Relaxed structures from a DFT study of a free-standing (111) film of 2 cation layers cut from monoclinic (P21/c) ZrO2; with 4 × (O replaced by 2 F) on each face per 49 Å² cell

They can include metastable forms, forms that only their symmetry keeps from distorting, and reference structures, such as a clean host or a free molecule. Many lattices were held, and may come from another functional. Learned potentials proposed many of the starting structures, and made any amorphous part.

A film (16 F, 8 O and 8 Zr atoms), relaxed in r2SCAN+rVV10:
32
Lattice="7.3283 0 0 -3.1496 6.743 0 0 0 20.8" pbc="T T F"
F 4.987 0.756 7.022
F 1.595 1.947 7.188
F 3.91 4.389 7.316
F -0.994 5.962 7.787
F 1.548 5.24 8.143
F -0.893 2.793 8.151
F 7.202 0.229 8.446
F 3.639 2.121 8.662
Zr 5.167 0.637 8.902
Zr 1.701 1.039 8.852
Zr -0.279 4.447 9.049
Zr 3.277 4.221 9.095
O 1.369 3.131 9.594
O 5.175 4.468 9.772
O 0.14 6.705 9.844
O 2.737 5.845 10.268
O 5.838 1.727 10.533
O 1.108 0.868 10.955
O 3.4 3.104 11.027
O -0.122 4.442 11.205
Zr 5.298 3.352 11.704
Zr 1.527 3.125 11.75
Zr 6.558 0.193 11.898
Zr -0.454 6.534 11.947
F -2.392 5.452 12.137
F 4.524 0.599 12.355
F 2.14 4.778 12.65
F -0.301 2.333 12.656
F 2.241 1.61 13.013
F 4.664 3.183 13.483
F -0.349 5.626 13.611
F 6.737 0.073 13.778

A film (16 F, 8 O and 8 Zr atoms), relaxed in r2SCAN+rVV10:
32
Lattice="7.3283 0 0 -3.1496 6.743 0 0 0 20.7" pbc="T T F"
F 4.891 0.897 6.985
F 1.702 2.149 7.212
F 4.023 4.445 7.263
F -1.086 6.014 7.755
F -0.854 2.968 8.061
O 1.56 5.268 8.134
F -0.149 0.406 8.335
F 3.646 2.157 8.741
Zr 5.125 0.564 8.84
Zr 1.702 1.074 8.799
Zr 3.132 4.247 8.913
Zr -0.116 4.539 8.928
O 1.393 3.112 9.614
F 5.128 4.442 9.683
O 0.101 6.697 9.818
O 2.884 5.843 10.208
O 5.671 1.719 10.493
O 1.126 0.866 10.882
F 3.428 3.122 11.016
O -0.165 4.451 11.085
Zr 1.344 3.023 11.771
Zr 5.425 3.316 11.787
Zr 6.58 0.255 11.86
Zr -0.475 6.488 11.901
F -2.419 5.405 11.957
F 4.527 0.41 12.368
O -0.332 2.295 12.566
F 2.083 4.593 12.641
F 2.315 1.548 12.943
F 4.533 3.117 13.437
F -0.477 5.41 13.486
F 3.669 6.665 13.715

A film (16 F, 8 O and 8 Zr atoms), relaxed in r2SCAN+rVV10:
32
Lattice="7.3283 0 0 -3.1496 6.743 0 0 0 20.7" pbc="T T F"
F 4.984 0.895 6.979
F 1.596 2.069 7.19
F 4.042 4.404 7.322
F -1.048 6.054 7.744
F -0.915 2.99 8.126
O 1.568 5.301 8.178
F 7.158 0.329 8.406
F 3.613 2.141 8.674
Zr 5.1 0.587 8.84
Zr 1.662 1.08 8.819
Zr -0.126 4.572 8.949
Zr 3.136 4.249 8.977
O 1.353 3.123 9.575
F 5.14 4.625 9.693
O 0.079 6.728 9.844
O 2.799 5.856 10.279
O 5.761 1.75 10.515
O 1.086 0.903 10.936
O 3.404 3.234 10.986
O -0.18 4.447 11.126
Zr 1.51 3.144 11.713
Zr 5.279 3.355 11.707
Zr 6.542 0.24 11.844
Zr -0.493 6.54 11.932
F -2.425 5.442 12.04
F 4.498 0.545 12.352
F -0.298 2.364 12.64
F 2.037 4.737 12.708
F 2.265 1.64 12.966
F 4.687 3.095 13.475
F -0.45 5.582 13.573
F 6.786 0.058 13.721
